Relaxed structures from a DFT study of octafluorocyclobutane adsorbed on bare rutile SnO2(110)

They can include metastable forms and reference structures, such as a clean host or a free molecule. Learned potentials proposed many of the starting structures, and made any amorphous part.

A slab (C4F8O96Sn48), relaxed in r2SCAN+rVV10 with the first 72 atoms held:
156
Lattice="11.7086 0 0 4.0184 10.9974 0 0 0 34" pbc="T T F"
O 7.163 0.916 5
O 9.784 2.749 5
O 12.405 4.582 5
O 3.318 6.415 5
O 5.939 8.248 5
O 8.56 10.081 5
Sn 5.852 0 6.164
Sn 8.473 1.833 6.164
Sn 11.095 3.666 6.164
Sn 13.716 5.498 6.164
Sn 4.628 7.331 6.164
Sn 7.25 9.164 6.164
O 9.682 0.104 6.285
O 4.644 1.728 6.286
O 12.303 1.937 6.285
O 7.265 3.561 6.286
O 3.216 3.77 6.285
O 9.886 5.394 6.286
O 5.837 5.603 6.285
O 12.507 7.226 6.286
O 8.458 7.436 6.285
O 3.42 9.059 6.286
O 11.079 9.269 6.285
O 6.041 10.892 6.286
Sn 11.706 0 6.57
Sn 2.619 1.833 6.57
Sn 5.24 3.666 6.57
Sn 7.861 5.498 6.57
Sn 10.482 7.331 6.57
Sn 13.104 9.164 6.57
O 7.163 0.916 7.616
O 9.784 2.749 7.616
O 12.405 4.582 7.616
O 3.318 6.415 7.616
O 5.939 8.248 7.616
O 8.56 10.08 7.616
O 11.706 0 8.556
O 2.619 1.833 8.556
O 5.24 3.666 8.556
O 7.861 5.499 8.556
O 10.482 7.332 8.556
O 13.103 9.165 8.556
Sn 7.163 0.916 9.634
Sn 9.784 2.749 9.634
Sn 12.405 4.582 9.634
Sn 3.317 6.415 9.634
Sn 5.939 8.248 9.634
Sn 8.56 10.081 9.634
O 9.226 0.756 9.745
O 5.099 1.077 9.744
O 11.848 2.589 9.745
O 7.72 2.91 9.744
O 2.76 4.421 9.745
O 10.341 4.743 9.744
O 5.381 6.254 9.745
O 12.962 6.576 9.744
O 8.002 8.087 9.745
O 3.875 8.409 9.744
O 10.623 9.92 9.745
O 6.496 10.242 9.744
Sn 1.308 0.916 9.898
Sn 3.929 2.749 9.898
Sn 6.551 4.582 9.898
Sn 9.172 6.415 9.898
Sn 11.793 8.248 9.898
Sn 14.414 10.081 9.898
O 11.706 0 11.166
O 2.619 1.833 11.166
O 5.24 3.666 11.166
O 7.861 5.498 11.166
O 10.482 7.331 11.166
O 13.104 9.164 11.166
O 7.163 0.92 11.718
O 9.785 2.753 11.721
O 12.4 4.583 11.72
O 3.313 6.416 11.718
O 5.937 8.251 11.718
O 8.558 10.083 11.718
Sn 5.852 0.002 12.983
Sn 8.474 1.835 12.988
Sn 11.093 3.667 12.998
Sn 13.713 5.497 12.988
Sn 4.626 7.332 12.983
Sn 7.248 9.166 12.985
O 9.641 0.16 13.137
O 4.682 1.673 13.143
O 12.264 1.994 13.141
O 7.303 3.507 13.146
O 3.177 3.826 13.139
O 9.922 5.34 13.149
O 5.795 5.66 13.136
O 12.545 7.172 13.144
O 8.416 7.494 13.136
O 3.458 9.004 13.142
O 11.039 9.328 13.134
O 6.079 10.838 13.143
Sn 11.704 0.002 13.247
Sn 2.618 1.835 13.249
Sn 7.858 5.501 13.249
Sn 10.48 7.335 13.248
Sn 13.102 9.165 13.248
Sn 5.239 3.667 13.251
O 7.161 0.915 14.327
O 9.783 2.739 14.334
O 12.414 4.578 14.333
O 3.32 6.415 14.326
O 5.939 8.247 14.328
O 8.561 10.08 14.328
O 11.703 0.001 15.264
O 2.621 1.833 15.268
O 5.234 3.672 15.271
O 7.84 5.518 15.267
O 10.471 7.357 15.264
O 13.099 9.171 15.267
Sn 7.159 0.921 16.31
Sn 9.78 2.754 16.326
Sn 12.401 4.584 16.324
Sn 3.316 6.417 16.308
Sn 5.936 8.251 16.31
Sn 8.56 10.081 16.31
O 10.371 4.7 16.516
O 9.182 0.813 16.604
O 5.132 1.023 16.603
O 11.805 2.646 16.599
O 7.752 2.857 16.588
O 2.721 4.483 16.601
O 5.34 6.315 16.615
O 13.001 6.525 16.586
O 7.96 8.145 16.61
O 3.911 8.356 16.592
O 10.583 9.981 16.609
O 6.535 10.19 16.596
Sn 1.306 0.92 16.704
Sn 3.925 2.755 16.721
Sn 6.549 4.584 16.721
Sn 9.171 6.415 16.704
Sn 11.792 8.25 16.714
Sn 14.409 10.084 16.713
O 2.598 1.851 17.887
O 5.239 3.665 17.89
O 7.879 5.484 17.884
O 10.484 7.324 17.878
O 13.104 9.163 17.885
O 4.02 10.994 17.876
F 9.873 3.004 18.886
F 12.126 4.61 18.885
C 10.677 2.879 19.991
C 11.82 3.96 20.041
F 11.049 1.629 20.138
F 10.348 5.824 20.443
F 12.928 3.477 20.581
C 10.956 4.806 21.046
F 8.7 3.82 21.113
C 9.997 3.574 21.228
F 11.595 5.213 22.139
F 10.253 2.9 22.355

A slab (C4F8O96Sn48), relaxed in r2SCAN+rVV10 with the first 72 atoms held:
156
Lattice="11.7086 0 0 4.0184 10.9974 0 0 0 34" pbc="T T F"
O 7.163 0.916 5
O 9.784 2.749 5
O 12.405 4.582 5
O 3.318 6.415 5
O 5.939 8.248 5
O 8.56 10.081 5
Sn 5.852 0 6.164
Sn 8.473 1.833 6.164
Sn 11.095 3.666 6.164
Sn 13.716 5.498 6.164
Sn 4.628 7.331 6.164
Sn 7.25 9.164 6.164
O 9.682 0.104 6.285
O 4.644 1.728 6.286
O 12.303 1.937 6.285
O 7.265 3.561 6.286
O 3.216 3.77 6.285
O 9.886 5.394 6.286
O 5.837 5.603 6.285
O 12.507 7.226 6.286
O 8.458 7.436 6.285
O 3.42 9.059 6.286
O 11.079 9.269 6.285
O 6.041 10.892 6.286
Sn 11.706 0 6.57
Sn 2.619 1.833 6.57
Sn 5.24 3.666 6.57
Sn 7.861 5.498 6.57
Sn 10.482 7.331 6.57
Sn 13.104 9.164 6.57
O 7.163 0.916 7.616
O 9.784 2.749 7.616
O 12.405 4.582 7.616
O 3.318 6.415 7.616
O 5.939 8.248 7.616
O 8.56 10.08 7.616
O 11.706 0 8.556
O 2.619 1.833 8.556
O 5.24 3.666 8.556
O 7.861 5.499 8.556
O 10.482 7.332 8.556
O 13.103 9.165 8.556
Sn 7.163 0.916 9.634
Sn 9.784 2.749 9.634
Sn 12.405 4.582 9.634
Sn 3.317 6.415 9.634
Sn 5.939 8.248 9.634
Sn 8.56 10.081 9.634
O 9.226 0.756 9.745
O 5.099 1.077 9.744
O 11.848 2.589 9.745
O 7.72 2.91 9.744
O 2.76 4.421 9.745
O 10.341 4.743 9.744
O 5.381 6.254 9.745
O 12.962 6.576 9.744
O 8.002 8.087 9.745
O 3.875 8.409 9.744
O 10.623 9.92 9.745
O 6.496 10.242 9.744
Sn 1.308 0.916 9.898
Sn 3.929 2.749 9.898
Sn 6.551 4.582 9.898
Sn 9.172 6.415 9.898
Sn 11.793 8.248 9.898
Sn 14.414 10.081 9.898
O 11.706 0 11.166
O 2.619 1.833 11.166
O 5.24 3.666 11.166
O 7.861 5.498 11.166
O 10.482 7.331 11.166
O 13.104 9.164 11.166
O 7.159 0.917 11.717
O 9.784 2.751 11.718
O 12.404 4.584 11.719
O 3.316 6.416 11.718
O 5.939 8.251 11.718
O 8.558 10.082 11.719
Sn 5.85 0 12.989
Sn 8.473 1.834 12.982
Sn 11.094 3.667 12.986
Sn 13.715 5.5 12.986
Sn 4.628 7.332 12.983
Sn 7.25 9.166 12.992
O 9.641 0.161 13.136
O 4.681 1.674 13.146
O 12.262 1.995 13.137
O 7.303 3.505 13.141
O 3.176 3.829 13.137
O 9.925 5.338 13.142
O 5.796 5.659 13.138
O 12.546 7.171 13.142
O 8.419 7.492 13.142
O 3.458 9.004 13.142
O 11.04 9.325 13.14
O 6.079 10.839 13.147
Sn 11.704 0.001 13.248
Sn 2.618 1.836 13.249
Sn 7.86 5.499 13.25
Sn 5.239 3.667 13.251
Sn 10.482 7.332 13.25
Sn 13.103 9.165 13.251
O 7.169 0.918 14.323
O 9.785 2.749 14.329
O 12.405 4.581 14.33
O 3.317 6.413 14.33
O 5.934 8.242 14.324
O 8.564 10.079 14.33
O 11.691 0.011 15.265
O 2.606 1.856 15.267
O 5.234 3.677 15.269
O 7.86 5.493 15.268
O 10.488 7.325 15.269
O 13.104 9.165 15.27
Sn 7.165 0.918 16.305
Sn 9.784 2.751 16.312
Sn 12.403 4.584 16.313
Sn 3.316 6.413 16.314
Sn 5.936 8.249 16.307
Sn 8.559 10.083 16.323
O 6.526 10.19 16.537
O 9.189 0.815 16.606
O 5.143 1.03 16.564
O 11.81 2.647 16.613
O 7.76 2.857 16.598
O 2.717 4.474 16.618
O 10.379 4.69 16.603
O 5.339 6.311 16.605
O 12.998 6.521 16.605
O 7.958 8.14 16.57
O 3.911 8.352 16.597
O 10.589 9.981 16.582
Sn 1.306 0.913 16.702
Sn 3.931 2.744 16.717
Sn 6.548 4.583 16.721
Sn 9.166 6.42 16.711
Sn 11.788 8.253 16.719
Sn 14.412 10.08 16.72
O 2.643 1.782 17.883
O 5.24 3.66 17.888
O 7.857 5.507 17.886
O 10.462 7.352 17.886
O 13.101 9.165 17.888
O 4.027 10.987 17.882
F 8.57 10.099 18.786
F 6.687 9.023 19.228
C 7.672 9.754 19.758
F 1.873 0.286 20.482
F 3.95 1.002 20.558
C 7.159 10.941 20.647
C 8.312 9.083 21.021
F 9.624 9.321 21.09
F 8.056 7.791 21.174
C 7.485 10.074 21.922
F 6.387 9.489 22.415
F 8.161 10.686 22.888

A slab (C4F8O96Sn48), relaxed in r2SCAN+rVV10 with the first 72 atoms held:
156
Lattice="11.7086 0 0 4.0184 10.9974 0 0 0 34" pbc="T T F"
O 7.163 0.916 5
O 9.784 2.749 5
O 12.405 4.582 5
O 3.318 6.415 5
O 5.939 8.248 5
O 8.56 10.081 5
Sn 5.852 0 6.164
Sn 8.473 1.833 6.164
Sn 11.095 3.666 6.164
Sn 13.716 5.498 6.164
Sn 4.628 7.331 6.164
Sn 7.25 9.164 6.164
O 9.682 0.104 6.285
O 4.644 1.728 6.286
O 12.303 1.937 6.285
O 7.265 3.561 6.286
O 3.216 3.77 6.285
O 9.886 5.394 6.286
O 5.837 5.603 6.285
O 12.507 7.226 6.286
O 8.458 7.436 6.285
O 3.42 9.059 6.286
O 11.079 9.269 6.285
O 6.041 10.892 6.286
Sn 11.706 0 6.57
Sn 2.619 1.833 6.57
Sn 5.24 3.666 6.57
Sn 7.861 5.498 6.57
Sn 10.482 7.331 6.57
Sn 13.104 9.164 6.57
O 7.163 0.916 7.616
O 9.784 2.749 7.616
O 12.405 4.582 7.616
O 3.318 6.415 7.616
O 5.939 8.248 7.616
O 8.56 10.08 7.616
O 11.706 0 8.556
O 2.619 1.833 8.556
O 5.24 3.666 8.556
O 7.861 5.499 8.556
O 10.482 7.332 8.556
O 13.103 9.165 8.556
Sn 7.163 0.916 9.634
Sn 9.784 2.749 9.634
Sn 12.405 4.582 9.634
Sn 3.317 6.415 9.634
Sn 5.939 8.248 9.634
Sn 8.56 10.081 9.634
O 9.226 0.756 9.745
O 5.099 1.077 9.744
O 11.848 2.589 9.745
O 7.72 2.91 9.744
O 2.76 4.421 9.745
O 10.341 4.743 9.744
O 5.381 6.254 9.745
O 12.962 6.576 9.744
O 8.002 8.087 9.745
O 3.875 8.409 9.744
O 10.623 9.92 9.745
O 6.496 10.242 9.744
Sn 1.308 0.916 9.898
Sn 3.929 2.749 9.898
Sn 6.551 4.582 9.898
Sn 9.172 6.415 9.898
Sn 11.793 8.248 9.898
Sn 14.414 10.081 9.898
O 11.706 0 11.166
O 2.619 1.833 11.166
O 5.24 3.666 11.166
O 7.861 5.498 11.166
O 10.482 7.331 11.166
O 13.104 9.164 11.166
O 7.164 0.918 11.717
O 9.784 2.751 11.719
O 12.402 4.582 11.718
O 3.317 6.416 11.718
O 5.938 8.249 11.719
O 8.559 10.081 11.718
Sn 5.852 0 12.983
Sn 8.474 1.834 12.988
Sn 11.093 3.666 12.992
Sn 13.715 5.499 12.984
Sn 4.628 7.332 12.986
Sn 7.249 9.165 12.986
O 9.643 0.16 13.142
O 4.683 1.672 13.139
O 12.264 1.993 13.144
O 7.303 3.506 13.144
O 3.177 3.827 13.139
O 9.924 5.34 13.146
O 5.796 5.66 13.138
O 12.546 7.172 13.14
O 8.418 7.493 13.139
O 3.459 9.003 13.14
O 11.04 9.326 13.137
O 6.08 10.836 13.14
Sn 2.62 1.833 13.249
Sn 7.859 5.5 13.249
Sn 10.482 7.333 13.248
Sn 11.706 -0.001 13.25
Sn 5.239 3.666 13.251
Sn 13.103 9.165 13.251
O 7.159 0.913 14.324
O 9.781 2.746 14.329
O 12.412 4.586 14.324
O 3.32 6.416 14.331
O 5.939 8.248 14.331
O 8.559 10.08 14.33
O 2.628 1.827 15.267
O 5.235 3.671 15.27
O 7.846 5.515 15.268
O 10.479 7.347 15.265
O 13.105 9.161 15.27
O 4.023 10.984 15.269
Sn 7.161 0.915 16.306
Sn 9.782 2.75 16.321
Sn 12.405 4.583 16.308
Sn 3.32 6.416 16.314
Sn 5.939 8.249 16.314
Sn 8.559 10.08 16.313
O 10.379 4.695 16.538
O 9.182 0.808 16.581
O 5.136 1.02 16.603
O 11.814 2.645 16.557
O 7.752 2.851 16.573
O 2.722 4.479 16.602
O 5.346 6.312 16.614
O 13.004 6.521 16.6
O 7.962 8.142 16.611
O 3.915 8.356 16.61
O 10.583 9.975 16.605
O 6.534 10.186 16.607
Sn 1.307 0.922 16.709
Sn 3.93 2.751 16.721
Sn 6.556 4.578 16.719
Sn 9.176 6.414 16.703
Sn 11.795 8.248 16.72
Sn 14.412 10.087 16.721
O 11.692 0.032 17.887
O 2.61 1.842 17.885
O 5.244 3.665 17.888
O 7.897 5.463 17.885
O 10.489 7.316 17.883
O 13.104 9.167 17.889
F 9.793 2.785 18.79
F 11.522 4.119 19.17
C 10.521 3.439 19.743
F 9.815 5.619 20.616
F 8.397 3.948 20.736
C 9.683 4.309 20.741
C 11.009 2.541 20.931
F 10.307 1.407 21.007
F 12.311 2.298 20.968
C 10.469 3.634 21.928
F 11.455 4.419 22.377
F 9.732 3.187 22.939

A slab (C4F8O96Sn48), relaxed in r2SCAN+rVV10 with the first 72 atoms held:
156
Lattice="11.7086 0 0 4.0184 10.9974 0 0 0 34" pbc="T T F"
O 7.163 0.916 5
O 9.784 2.749 5
O 12.405 4.582 5
O 3.318 6.415 5
O 5.939 8.248 5
O 8.56 10.081 5
Sn 5.852 0 6.164
Sn 8.473 1.833 6.164
Sn 11.095 3.666 6.164
Sn 13.716 5.498 6.164
Sn 4.628 7.331 6.164
Sn 7.25 9.164 6.164
O 9.682 0.104 6.285
O 4.644 1.728 6.286
O 12.303 1.937 6.285
O 7.265 3.561 6.286
O 3.216 3.77 6.285
O 9.886 5.394 6.286
O 5.837 5.603 6.285
O 12.507 7.226 6.286
O 8.458 7.436 6.285
O 3.42 9.059 6.286
O 11.079 9.269 6.285
O 6.041 10.892 6.286
Sn 11.706 0 6.57
Sn 2.619 1.833 6.57
Sn 5.24 3.666 6.57
Sn 7.861 5.498 6.57
Sn 10.482 7.331 6.57
Sn 13.104 9.164 6.57
O 7.163 0.916 7.616
O 9.784 2.749 7.616
O 12.405 4.582 7.616
O 3.318 6.415 7.616
O 5.939 8.248 7.616
O 8.56 10.08 7.616
O 11.706 0 8.556
O 2.619 1.833 8.556
O 5.24 3.666 8.556
O 7.861 5.499 8.556
O 10.482 7.332 8.556
O 13.103 9.165 8.556
Sn 7.163 0.916 9.634
Sn 9.784 2.749 9.634
Sn 12.405 4.582 9.634
Sn 3.317 6.415 9.634
Sn 5.939 8.248 9.634
Sn 8.56 10.081 9.634
O 9.226 0.756 9.745
O 5.099 1.077 9.744
O 11.848 2.589 9.745
O 7.72 2.91 9.744
O 2.76 4.421 9.745
O 10.341 4.743 9.744
O 5.381 6.254 9.745
O 12.962 6.576 9.744
O 8.002 8.087 9.745
O 3.875 8.409 9.744
O 10.623 9.92 9.745
O 6.496 10.242 9.744
Sn 1.308 0.916 9.898
Sn 3.929 2.749 9.898
Sn 6.551 4.582 9.898
Sn 9.172 6.415 9.898
Sn 11.793 8.248 9.898
Sn 14.414 10.081 9.898
O 11.706 0 11.166
O 2.619 1.833 11.166
O 5.24 3.666 11.166
O 7.861 5.498 11.166
O 10.482 7.331 11.166
O 13.104 9.164 11.166
O 7.165 0.917 11.718
O 9.783 2.748 11.719
O 12.403 4.581 11.717
O 3.318 6.415 11.718
O 5.939 8.248 11.719
O 8.56 10.08 11.718
Sn 5.852 0 12.984
Sn 8.474 1.833 12.992
Sn 11.093 3.665 12.988
Sn 13.716 5.499 12.983
Sn 4.628 7.331 12.986
Sn 7.249 9.164 12.986
O 9.644 0.159 13.146
O 4.682 1.672 13.139
O 12.264 1.992 13.145
O 7.303 3.506 13.143
O 3.176 3.826 13.14
O 9.924 5.339 13.142
O 5.797 5.66 13.141
O 12.546 7.17 13.137
O 8.418 7.493 13.14
O 3.459 9.003 13.139
O 11.039 9.325 13.14
O 6.081 10.836 13.138
Sn 5.239 3.665 13.249
Sn 7.861 5.499 13.25
Sn 13.103 9.163 13.248
Sn 4.018 10.996 13.249
Sn 2.619 1.833 13.251
Sn 10.482 7.331 13.251
O 7.155 0.913 14.323
O 9.785 2.753 14.329
O 12.409 4.587 14.323
O 3.317 6.417 14.329
O 5.938 8.249 14.331
O 8.557 10.081 14.331
O 2.625 1.826 15.27
O 5.231 3.67 15.267
O 7.855 5.51 15.268
O 10.481 7.335 15.27
O 13.107 9.15 15.265
O 4.031 10.98 15.268
Sn 7.162 0.915 16.307
Sn 9.785 2.75 16.321
Sn 12.407 4.584 16.305
Sn 3.319 6.416 16.313
Sn 5.939 8.247 16.313
Sn 8.557 10.081 16.314
O 9.187 0.804 16.542
O 5.136 1.019 16.604
O 11.816 2.648 16.569
O 7.753 2.853 16.559
O 2.723 4.478 16.6
O 10.385 4.691 16.579
O 5.343 6.309 16.605
O 13.003 6.521 16.605
O 7.962 8.141 16.607
O 3.915 8.354 16.612
O 10.582 9.975 16.599
O 6.53 10.184 16.617
Sn 1.303 0.921 16.719
Sn 3.929 2.748 16.721
Sn 6.551 4.576 16.709
Sn 9.174 6.409 16.719
Sn 11.791 8.248 16.72
Sn 14.409 10.082 16.704
O 11.668 0.038 17.886
O 2.614 1.835 17.888
O 5.248 3.658 17.885
O 7.874 5.47 17.886
O 10.481 7.329 17.887
O 13.097 9.178 17.882
F 9.774 2.765 18.783
F 8.079 1.4 19.198
C 9.103 2.065 19.746
F 13.892 10.858 20.506
F 11.279 1.546 20.615
C 10 1.168 20.668
C 8.672 2.915 20.988
F 7.372 3.148 21.1
F 9.37 4.051 21.069
C 9.267 1.792 21.916
F 8.309 0.981 22.382
F 10.049 2.206 22.907
